Relaxed structures from a DFT study of interstitial Pt in SiC (P63mc)

They can include metastable forms and reference structures, such as a clean host or a free molecule. Learned potentials proposed many of the starting structures, and made any amorphous part.

A periodic cell (C200PtSi200, charge +1, net moment 1 μB), relaxed in DD-r2SCAN (15.1% exact exchange):
401
Lattice="15.3472 0 0 -7.6736 13.2911 0 0 0 20.0951" pbc="T T T"
C 7.654 7.942 1.83
C 6.067 10.667 1.795
C 3.072 0.002 1.881
C 6.141 0.004 1.878
C 9.203 0.002 1.877
C 12.266 0.004 1.874
C 15.341 0.001 1.884
C 1.531 2.658 1.883
C 4.603 2.656 1.877
C 7.671 2.653 1.877
C 10.74 2.654 1.877
C 13.808 2.657 1.88
C -0.004 5.316 1.883
C 3.065 5.315 1.882
C 6.132 5.305 1.876
C 9.204 5.288 1.854
C 12.275 5.312 1.881
C -4.599 7.97 1.879
C -1.536 7.978 1.884
C 1.528 7.976 1.88
C 4.594 7.977 1.881
C -0.005 10.638 1.876
C 3.047 10.638 1.869
C 9.188 10.642 1.868
C -3.05 10.651 1.853
Si 7.558 9.746 2.367
Si -0.005 1.775 2.509
Si 3.07 1.778 2.504
Si 6.139 1.773 2.507
Si 9.206 1.77 2.507
Si 12.273 1.771 2.505
Si -1.536 4.426 2.508
Si 1.53 4.43 2.509
Si 4.597 4.424 2.504
Si 7.669 4.419 2.502
Si 10.741 4.419 2.504
Si 9.204 7.045 2.46
Si -3.064 7.082 2.498
Si -0.002 7.088 2.508
Si 3.059 7.087 2.507
Si 6.123 7.075 2.485
Si 1.523 9.75 2.505
Si -4.566 9.768 2.46
Si -1.53 9.753 2.506
Si 4.571 9.756 2.495
Si -6.14 12.413 2.494
Si -3.061 12.414 2.504
Si 0 12.408 2.507
Si 3.06 12.407 2.504
Si 6.123 12.409 2.491
C 7.163 9.641 4.181
Pt 9.006 9.106 4.343
C -0.005 1.781 4.401
C 3.083 1.811 4.397
C 6.142 1.777 4.401
C 9.209 1.769 4.401
C 12.28 1.768 4.399
C -1.529 4.42 4.4
C 1.528 4.43 4.401
C 4.586 4.414 4.397
C 7.666 4.41 4.401
C 10.755 4.401 4.402
C 9.229 6.943 4.371
C 6.048 7.014 4.388
C -3.02 7.054 4.394
C 0.003 7.084 4.4
C 3.045 7.08 4.399
C 1.512 9.745 4.398
C 4.502 9.749 4.397
C -4.406 9.783 4.383
C -1.502 9.753 4.405
C -3.045 12.429 4.406
C 0.006 12.409 4.402
C 3.062 12.408 4.399
C 6.13 12.413 4.393
C -6.105 12.536 4.396
Si 6.16 0.015 5.028
Si 9.209 0.003 5.025
Si 12.267 0.006 5.022
Si 15.329 0.026 5.03
Si 3.126 0.082 5.03
Si 7.676 2.645 5.026
Si 10.749 2.639 5.025
Si 1.532 2.667 5.024
Si 4.612 2.665 5.026
Si 13.811 2.657 5.023
Si 9.219 5.24 5.042
Si -0.001 5.314 5.023
Si 3.058 5.312 5.023
Si 6.11 5.254 5.028
Si 12.291 5.284 5.025
Si -1.508 7.978 5.026
Si 1.525 7.975 5.023
Si 4.553 7.977 5.021
Si 0.012 10.641 5.028
Si 3.017 10.64 5.026
Si 5.99 10.661 5.043
Si -4.478 7.881 5.095
Si -2.974 10.673 5.062
Si 7.522 7.7 5.155
Si -5.816 10.982 5.222
C 0.001 0.008 6.91
C 3.089 0.016 6.918
C 6.15 0.006 6.915
C 9.213 0.001 6.911
C -1.533 2.658 6.908
C 1.538 2.66 6.908
C 4.61 2.662 6.911
C 7.678 2.655 6.912
C 10.748 2.652 6.91
C -3.066 5.311 6.91
C 0.001 5.316 6.907
C 3.069 5.315 6.907
C 6.138 5.306 6.913
C 9.212 5.301 6.923
C -4.581 7.963 6.938
C -1.528 7.977 6.91
C 1.534 7.975 6.907
C 4.597 7.974 6.905
C -3.043 10.647 6.939
C 0.009 10.637 6.914
C 3.065 10.636 6.912
C 6.138 10.632 6.915
C 4.607 13.289 6.908
C 7.652 7.938 6.969
C -6.09 10.694 7.003
Si 1.541 0.895 7.544
Si 7.683 0.887 7.546
Si 10.746 0.883 7.542
Si 13.81 0.891 7.541
Si 0.001 3.545 7.539
Si 3.072 3.546 7.54
Si 6.142 3.537 7.548
Si 12.281 3.538 7.542
Si -1.53 6.201 7.54
Si 1.535 6.203 7.538
Si 4.601 6.199 7.54
Si 0.007 8.864 7.543
Si 3.063 8.863 7.541
Si 9.219 8.862 7.532
Si 1.539 11.523 7.547
Si 4.597 11.522 7.549
Si 4.623 0.899 7.551
Si 9.214 3.529 7.55
Si 7.673 6.162 7.583
Si 10.75 6.181 7.56
Si -3.045 8.868 7.561
Si 6.117 8.86 7.555
Si -1.509 11.53 7.56
Si 7.665 11.541 7.555
Si -4.547 11.558 7.615
C 1.54 0.886 9.431
C 4.612 0.891 9.436
C 7.679 0.887 9.433
C 10.747 0.885 9.43
C 13.815 0.886 9.428
C 0.002 3.544 9.427
C 3.072 3.544 9.428
C 6.142 3.543 9.433
C 9.212 3.539 9.435
C 12.28 3.543 9.429
C -1.533 6.203 9.428
C 1.536 6.203 9.426
C 4.607 6.202 9.428
C 10.745 6.198 9.439
C -3.063 8.866 9.441
C 0.003 8.863 9.43
C 3.07 8.861 9.428
C 6.137 8.862 9.435
C 9.211 8.863 9.42
C -1.523 11.524 9.442
C 1.538 11.521 9.433
C 4.604 11.52 9.432
C 7.672 11.521 9.435
C 7.677 6.19 9.452
C -4.582 11.532 9.473
Si 0.002 5.316 10.05
Si 0.002 0.004 10.055
Si 3.078 0.014 10.071
Si 6.147 0.005 10.06
Si 9.212 0.001 10.055
Si 12.28 0.001 10.053
Si -1.532 2.659 10.051
Si 1.537 2.661 10.052
Si 4.607 2.662 10.056
Si 7.677 2.656 10.057
Si 10.748 2.655 10.054
Si -3.064 5.314 10.055
Si 3.07 5.316 10.05
Si 6.136 5.311 10.061
Si 9.214 5.307 10.065
Si -4.601 7.975 10.053
Si -1.528 7.974 10.056
Si 1.536 7.974 10.051
Si 4.601 7.973 10.054
Si 7.675 7.973 10.052
Si -6.134 10.637 10.055
Si -3.051 10.636 10.074
Si 0.008 10.634 10.058
Si 3.07 10.633 10.053
Si 6.137 10.634 10.057
C 0.002 0.002 11.934
C 3.072 0.006 11.945
C 6.141 0.002 11.939
C 9.21 0.001 11.934
C 12.28 0 11.933
C -1.533 2.659 11.932
C 1.536 2.66 11.933
C 4.605 2.66 11.936
C 7.675 2.658 11.936
C 10.745 2.658 11.934
C -3.067 5.316 11.935
C 0.001 5.316 11.932
C 3.069 5.317 11.932
C 6.137 5.315 11.938
C 9.211 5.314 11.94
C -4.603 7.975 11.933
C -1.532 7.974 11.936
C 1.535 7.974 11.932
C 4.604 7.974 11.933
C 7.675 7.975 11.931
C -6.137 10.633 11.934
C -3.063 10.633 11.946
C 0.003 10.632 11.937
C 3.07 10.632 11.933
C 6.14 10.633 11.935
Si 0.001 1.774 12.562
Si 3.07 1.777 12.568
Si 6.139 1.774 12.565
Si 9.21 1.772 12.563
Si 12.28 1.773 12.561
Si -1.532 4.43 12.562
Si 1.535 4.431 12.562
Si 4.602 4.431 12.565
Si 7.674 4.429 12.565
Si 10.746 4.429 12.564
Si -3.068 7.088 12.562
Si 0.002 7.087 12.563
Si 3.069 7.088 12.562
Si 6.139 7.089 12.561
Si 9.21 7.088 12.562
Si -4.602 9.747 12.564
Si -1.53 9.745 12.569
Si 1.536 9.745 12.562
Si 4.604 9.746 12.561
Si 7.674 9.747 12.562
Si -6.138 12.407 12.564
Si -3.066 12.408 12.569
Si 0.002 12.405 12.564
Si 3.071 12.405 12.561
Si 6.14 12.406 12.561
C 0 1.774 14.45
C 9.208 1.773 14.45
C 12.278 1.774 14.447
C -3.07 7.089 14.45
C 3.067 7.088 14.449
C 6.138 7.089 14.448
C 9.208 7.089 14.448
C 1.533 9.745 14.448
C 4.603 9.746 14.447
C 7.673 9.747 14.448
C 3.069 12.405 14.448
C 6.139 12.406 14.447
C 3.068 1.775 14.454
C 6.137 1.774 14.451
C -1.534 4.431 14.45
C 1.533 4.431 14.451
C 4.601 4.43 14.451
C 7.672 4.43 14.451
C 10.744 4.43 14.45
C -0.001 7.088 14.451
C -4.605 9.747 14.45
C -1.534 9.746 14.453
C -6.14 12.406 14.45
C -3.07 12.406 14.454
C 0 12.405 14.451
Si -0.001 0.002 15.068
Si 3.068 0.002 15.071
Si 6.139 0.002 15.07
Si 9.208 0 15.068
Si 12.277 0.003 15.065
Si -1.535 2.659 15.07
Si 1.533 2.66 15.072
Si 4.603 2.659 15.072
Si 7.673 2.658 15.069
Si 10.744 2.658 15.068
Si -3.069 5.316 15.07
Si -0.001 5.316 15.072
Si 3.067 5.316 15.071
Si 6.136 5.316 15.068
Si 9.209 5.315 15.067
Si -4.605 7.974 15.069
Si -1.535 7.974 15.071
Si 1.533 7.974 15.07
Si 4.601 7.974 15.066
Si 7.673 7.974 15.066
Si -6.14 10.633 15.068
Si -3.07 10.633 15.07
Si 0 10.632 15.069
Si 3.066 10.632 15.065
Si 6.137 10.633 15.065
C -0.002 0.003 16.95
C 12.275 0.005 16.945
C 10.742 2.658 16.95
C 6.134 5.315 16.948
C 9.208 5.314 16.948
C 4.598 7.973 16.948
C 7.671 7.973 16.948
C 3.062 10.631 16.944
C 6.133 10.635 16.946
C 9.206 10.633 16.95
C 3.067 0.002 16.953
C 6.137 0.002 16.951
C 9.206 0.001 16.95
C -1.536 2.659 16.954
C 1.532 2.659 16.956
C 4.601 2.658 16.954
C 7.671 2.658 16.95
C -3.07 5.316 16.953
C -0.002 5.316 16.956
C 3.066 5.316 16.955
C -1.537 7.974 16.954
C 1.531 7.974 16.953
C 10.741 7.974 16.952
C -3.071 10.633 16.952
C -0.002 10.632 16.95
Si 1.532 0.887 17.58
Si 4.602 0.886 17.579
Si 7.672 0.886 17.578
Si 10.74 0.887 17.576
Si 13.809 0.887 17.577
Si -0.003 3.545 17.582
Si 3.067 3.544 17.582
Si 6.137 3.543 17.577
Si 9.207 3.541 17.573
Si 12.276 3.544 17.579
Si -1.537 6.202 17.582
Si 1.532 6.203 17.582
Si 4.601 6.202 17.578
Si 7.67 6.196 17.567
Si 10.741 6.201 17.576
Si -3.071 8.861 17.577
Si -0.003 8.861 17.58
Si 3.065 8.861 17.576
Si 6.132 8.859 17.567
Si 9.206 8.86 17.574
Si -4.606 11.52 17.574
Si -1.535 11.521 17.574
Si 1.53 11.52 17.575
Si 4.591 11.524 17.561
Si 7.669 11.522 17.569
C 4.578 11.53 19.439
C 1.531 0.886 19.473
C 4.602 0.886 19.469
C 7.671 0.886 19.467
C 10.737 0.888 19.466
C 13.807 0.886 19.47
C -0.003 3.544 19.473
C 3.066 3.544 19.473
C 6.136 3.54 19.467
C 9.206 3.536 19.46
C 12.274 3.543 19.47
C -1.538 6.203 19.474
C 1.531 6.203 19.473
C 4.6 6.202 19.47
C 7.669 6.188 19.451
C 10.74 6.2 19.467
C -3.071 8.863 19.468
C -0.004 8.862 19.471
C 3.063 8.862 19.468
C 6.129 8.861 19.453
C 9.204 8.86 19.466
C -4.606 11.521 19.464
C -1.533 11.524 19.46
C 1.526 11.522 19.464
C 7.663 11.522 19.456
Si 6.105 10.648 20.036
Si 3.069 0.001 20.087
Si 6.138 0.002 20.086
Si 9.204 0.001 20.086
Si 12.268 0.002 20.081
Si 15.341 0 20.086
Si 1.531 2.658 20.091
Si 4.602 2.657 20.087
Si 7.671 2.655 20.085
Si 10.739 2.656 20.086
Si 13.809 2.658 20.089
Si -0.003 5.316 20.092
Si 3.065 5.316 20.09
Si 6.135 5.31 20.082
Si 9.204 5.303 20.07
Si 12.274 5.314 20.088
Si -1.537 7.977 20.089
Si 1.53 7.976 20.089
Si 4.597 7.976 20.084
Si 7.663 7.958 20.054
Si 10.742 7.973 20.081
Si -3.063 10.641 20.07
Si -0.004 10.636 20.085
Si 3.056 10.637 20.079
Si 9.201 10.64 20.071

A periodic cell (C200PtSi200), relaxed in DD-r2SCAN (15.1% exact exchange):
401
Lattice="15.3472 0 0 -7.6736 13.2911 0 0 0 20.0951" pbc="T T T"
Si 1.532 2.656 -0.001
Si -0.004 5.316 -0.001
Si 3.066 5.314 -0.002
C 7.655 7.922 1.833
C -3.042 10.654 1.848
C 6.083 10.655 1.825
C 3.073 -0.001 1.882
C 6.145 0.003 1.877
C 9.208 0 1.878
C 12.271 0.001 1.878
C 15.341 0.003 1.884
C 7.673 2.649 1.875
C 1.531 2.657 1.884
C 4.603 2.65 1.876
C 10.742 2.651 1.878
C 13.808 2.658 1.881
C -0.006 5.316 1.883
C 3.063 5.312 1.883
C 6.129 5.294 1.872
C 9.205 5.282 1.852
C 12.273 5.313 1.881
C -4.599 7.974 1.878
C -1.536 7.98 1.885
C 1.528 7.975 1.881
C 4.593 7.974 1.883
C 0.001 10.637 1.876
C 3.054 10.635 1.874
C 9.178 10.637 1.881
Si 7.548 9.699 2.447
Si -0.006 1.774 2.511
Si 3.07 1.774 2.506
Si 6.141 1.77 2.508
Si 9.208 1.768 2.508
Si 12.274 1.768 2.508
Si -1.54 4.428 2.509
Si 1.528 4.43 2.511
Si 4.596 4.417 2.507
Si 7.667 4.415 2.504
Si 10.738 4.419 2.506
Si 9.201 7.041 2.472
Si -3.07 7.086 2.5
Si -0.004 7.089 2.511
Si 3.059 7.086 2.51
Si 6.118 7.062 2.498
Si 1.528 9.749 2.509
Si -4.565 9.78 2.471
Si -1.527 9.757 2.51
Si 4.582 9.751 2.513
Si -6.142 12.409 2.499
Si -3.057 12.414 2.508
Si 0.004 12.407 2.509
Si 3.065 12.403 2.508
Si 6.13 12.402 2.502
C 7.152 9.497 4.241
Pt 9.112 9.138 4.338
C -0.01 1.791 4.402
C 3.081 1.812 4.398
C 6.143 1.777 4.402
C 9.211 1.767 4.401
C 12.278 1.769 4.401
C -1.536 4.425 4.4
C 1.523 4.432 4.401
C 4.574 4.397 4.398
C 7.658 4.393 4.4
C 10.744 4.406 4.402
C 9.192 6.935 4.36
C 6.013 6.952 4.386
C -3.027 7.06 4.392
C -0.004 7.087 4.402
C 3.035 7.078 4.399
C 1.521 9.746 4.401
C -4.356 9.847 4.381
C -1.483 9.761 4.407
C 4.512 9.755 4.406
C -3.031 12.444 4.408
C 0.013 12.411 4.403
C 3.067 12.408 4.401
C 6.137 12.411 4.399
C -6.109 12.567 4.395
Si 6.167 0.02 5.028
Si 9.216 0.003 5.025
Si 12.276 0.002 5.021
Si 15.326 0.034 5.029
Si 3.128 0.084 5.026
Si 7.676 2.642 5.024
Si 10.746 2.645 5.023
Si 1.53 2.668 5.023
Si 4.608 2.659 5.025
Si 13.806 2.662 5.022
Si 6.101 5.238 5.025
Si -0.006 5.317 5.022
Si 3.057 5.31 5.021
Si 9.193 5.257 5.031
Si 12.28 5.29 5.022
Si -1.516 7.986 5.024
Si 1.522 7.975 5.022
Si 4.555 7.969 5.012
Si 0.024 10.641 5.027
Si 3.03 10.638 5.026
Si 6.046 10.636 5.028
Si 7.434 7.823 5.069
Si -4.516 7.851 5.088
Si -2.954 10.686 5.066
Si -5.807 11.015 5.216
C 0.001 0.014 6.911
C 3.091 0.019 6.918
C 6.154 0.007 6.917
C 9.215 0.002 6.912
C 12.28 0.002 6.909
C -1.536 2.662 6.908
C 1.536 2.662 6.908
C 4.61 2.661 6.912
C 7.677 2.654 6.913
C 10.745 2.655 6.91
C -0.003 5.318 6.907
C 3.066 5.316 6.906
C 6.133 5.301 6.912
C 9.205 5.304 6.917
C 12.277 5.314 6.908
C -4.587 7.961 6.937
C -1.531 7.98 6.909
C 1.531 7.976 6.908
C 4.594 7.974 6.903
C 7.639 7.952 6.927
C 0.013 10.639 6.916
C 3.066 10.637 6.914
C 6.139 10.638 6.917
C -3.036 10.652 6.946
C -6.092 10.707 7.004
Si 1.541 0.896 7.542
Si 4.623 0.899 7.55
Si 7.685 0.889 7.545
Si 10.747 0.886 7.54
Si 13.81 0.893 7.54
Si -0.001 3.547 7.537
Si 3.072 3.547 7.538
Si 6.142 3.538 7.546
Si 9.21 3.536 7.545
Si 12.278 3.542 7.539
Si -1.535 6.204 7.537
Si 1.533 6.204 7.535
Si 4.601 6.201 7.534
Si 0.005 8.866 7.541
Si 3.065 8.864 7.537
Si 6.121 8.865 7.545
Si 9.204 8.867 7.505
Si 1.542 11.524 7.547
Si 4.603 11.522 7.543
Si 7.667 6.183 7.552
Si 10.741 6.184 7.554
Si -3.052 8.871 7.553
Si -1.506 11.531 7.562
Si 7.665 11.542 7.552
Si -4.548 11.558 7.61
C 1.54 0.888 9.432
C 4.613 0.891 9.438
C 7.68 0.888 9.434
C 10.747 0.887 9.43
C 13.814 0.889 9.429
C 0.001 3.546 9.427
C 3.072 3.546 9.428
C 6.142 3.543 9.434
C 9.211 3.542 9.433
C 12.279 3.546 9.429
C -1.535 6.205 9.427
C 1.535 6.204 9.426
C 4.605 6.203 9.426
C 7.674 6.197 9.436
C 10.742 6.199 9.436
C -3.066 8.867 9.438
C 0.001 8.864 9.431
C 3.068 8.862 9.428
C 6.134 8.864 9.432
C 9.206 8.865 9.408
C -1.521 11.526 9.446
C 1.539 11.522 9.435
C 4.603 11.522 9.432
C 7.671 11.525 9.437
C -4.581 11.534 9.472
Si -1.533 2.661 10.05
Si 0 5.318 10.048
Si 3.07 5.318 10.047
Si -4.606 7.978 10.044
Si 1.535 7.976 10.049
Si 4.602 7.975 10.049
Si 7.673 7.977 10.043
Si -6.136 10.637 10.048
Si 0.001 0.005 10.054
Si 3.078 0.014 10.069
Si 6.148 0.006 10.06
Si 9.213 0.002 10.054
Si 12.279 0.002 10.051
Si 1.537 2.662 10.05
Si 4.607 2.663 10.055
Si 7.677 2.658 10.055
Si 10.746 2.658 10.051
Si -3.068 5.316 10.052
Si 6.138 5.316 10.052
Si 9.208 5.313 10.056
Si -1.532 7.976 10.053
Si -3.052 10.637 10.071
Si 0.009 10.635 10.058
Si 3.071 10.634 10.051
Si 6.137 10.636 10.054
C 0.002 0.003 11.935
C 3.072 0.007 11.945
C 6.141 0.003 11.94
C 9.211 0.001 11.935
C 12.279 0.001 11.933
C -1.533 2.66 11.932
C 1.535 2.661 11.933
C 4.604 2.661 11.936
C 7.675 2.659 11.936
C 10.745 2.659 11.933
C -3.068 5.317 11.933
C 0 5.318 11.931
C 3.069 5.317 11.931
C 6.138 5.317 11.934
C 9.209 5.316 11.936
C -4.605 7.977 11.929
C -1.533 7.975 11.935
C 1.535 7.975 11.932
C 4.603 7.975 11.932
C 7.675 7.976 11.927
C -6.137 10.634 11.931
C -3.063 10.634 11.946
C 0.004 10.633 11.939
C 3.071 10.633 11.934
C 6.139 10.634 11.934
Si 0.001 1.775 12.562
Si 3.069 1.778 12.568
Si 6.139 1.775 12.565
Si 9.21 1.773 12.562
Si 12.279 1.773 12.561
Si -1.534 4.432 12.561
Si 1.534 4.432 12.561
Si 4.603 4.432 12.562
Si 7.673 4.431 12.562
Si 10.744 4.431 12.561
Si -3.07 7.09 12.56
Si 0.001 7.089 12.562
Si 3.069 7.089 12.56
Si 6.139 7.09 12.558
Si 9.208 7.09 12.559
Si -4.603 9.748 12.562
Si -1.53 9.746 12.568
Si 1.537 9.746 12.562
Si 4.605 9.747 12.561
Si 7.674 9.747 12.559
Si -6.138 12.407 12.563
Si -3.067 12.408 12.568
Si 0.003 12.406 12.564
Si 3.071 12.405 12.561
Si 6.14 12.406 12.561
C 9.208 1.773 14.449
C 12.279 1.773 14.448
C 4.601 4.431 14.449
C 7.672 4.431 14.449
C 10.744 4.43 14.448
C -3.071 7.089 14.449
C 3.068 7.088 14.449
C 6.138 7.089 14.447
C 9.208 7.089 14.447
C -4.605 9.747 14.45
C 1.534 9.745 14.449
C 4.603 9.746 14.448
C 7.673 9.747 14.447
C 3.07 12.405 14.449
C 6.139 12.406 14.449
C 0 1.773 14.45
C 3.068 1.774 14.454
C 6.137 1.774 14.451
C -1.535 4.431 14.45
C 1.533 4.431 14.451
C -0.001 7.088 14.45
C -1.534 9.746 14.454
C -6.14 12.405 14.45
C -3.07 12.406 14.454
C 0 12.405 14.451
Si -0.001 0.001 15.07
Si 3.068 0.001 15.072
Si 6.139 0.001 15.07
Si 9.209 0 15.069
Si 12.278 0.001 15.067
Si -1.535 2.659 15.071
Si 1.533 2.659 15.073
Si 4.603 2.659 15.072
Si 7.673 2.658 15.069
Si 10.744 2.658 15.068
Si -3.07 5.317 15.07
Si -0.001 5.317 15.072
Si 3.067 5.316 15.071
Si 6.136 5.316 15.067
Si 9.208 5.316 15.066
Si -4.606 7.975 15.07
Si -1.535 7.974 15.071
Si 1.534 7.974 15.071
Si 4.602 7.974 15.068
Si 7.673 7.974 15.068
Si -3.07 10.633 15.071
Si 0.001 10.632 15.07
Si 3.068 10.631 15.067
Si 6.138 10.633 15.067
Si 9.207 10.632 15.07
C 12.276 0.002 16.948
C 7.672 2.656 16.949
C 10.743 2.657 16.95
C 6.134 5.313 16.948
C 9.208 5.313 16.947
C 4.6 7.972 16.949
C 7.671 7.972 16.949
C 3.065 10.631 16.947
C 6.135 10.633 16.948
C -0.002 0.001 16.952
C 3.067 0 16.954
C 6.138 0.001 16.95
C 9.208 0 16.951
C -1.536 2.658 16.954
C 1.532 2.658 16.956
C 4.601 2.657 16.954
C -3.071 5.316 16.953
C -0.002 5.316 16.956
C 3.066 5.315 16.955
C -1.536 7.973 16.954
C 1.532 7.973 16.954
C 10.741 7.974 16.952
C -3.071 10.633 16.953
C -0.001 10.631 16.95
C 9.205 10.632 16.951
Si 1.532 0.885 17.583
Si 4.602 0.884 17.58
Si 7.673 0.885 17.578
Si 10.742 0.886 17.579
Si 13.81 0.885 17.581
Si -0.002 3.544 17.584
Si 3.067 3.543 17.583
Si 6.137 3.541 17.578
Si 9.207 3.54 17.574
Si 12.276 3.544 17.581
Si -1.537 6.202 17.584
Si 1.532 6.202 17.584
Si 4.601 6.201 17.581
Si 7.67 6.195 17.57
Si 10.741 6.201 17.579
Si -3.071 8.86 17.58
Si -0.002 8.86 17.581
Si 3.067 8.86 17.58
Si 6.134 8.858 17.575
Si 9.205 8.86 17.58
Si -4.608 11.518 17.58
Si -1.534 11.52 17.575
Si 1.533 11.519 17.578
Si 4.596 11.521 17.57
Si 7.67 11.519 17.576
C 4.587 11.524 19.45
C 1.532 0.884 19.474
C 4.603 0.882 19.469
C 7.673 0.884 19.466
C 10.74 0.885 19.467
C 13.809 0.886 19.471
C -0.003 3.544 19.474
C 3.067 3.542 19.473
C 6.136 3.536 19.465
C 9.207 3.533 19.459
C 12.275 3.543 19.47
C -1.539 6.203 19.474
C 1.531 6.202 19.474
C 4.601 6.2 19.471
C 7.669 6.184 19.45
C 10.739 6.2 19.467
C -3.071 8.862 19.467
C -0.003 8.861 19.471
C 3.064 8.86 19.469
C 6.131 8.858 19.459
C 9.202 8.858 19.469
C -4.608 11.517 19.468
C -1.53 11.523 19.458
C 1.53 11.519 19.465
C 7.663 11.52 19.462
Si 6.141 0 20.087
Si 9.207 -0.001 20.088
Si 4.603 2.653 20.089
Si 7.673 2.653 20.086
Si 10.74 2.654 20.089
Si 13.808 2.657 20.092
Si 6.135 5.306 20.085
Si 9.204 5.301 20.073
Si 12.273 5.315 20.091
Si -1.538 7.977 20.093
Si 1.531 7.975 20.092
Si 4.599 7.974 20.092
Si 7.664 7.953 20.067
Si 10.741 7.974 20.088
Si -3.061 10.64 20.073
Si -0.002 10.635 20.088
Si 3.062 10.634 20.087
Si 6.115 10.64 20.061
Si 9.195 10.634 20.09
Si -4.604 13.288 20.091
Si 4.598 13.289 20.088
Si 7.669 13.289 20.092
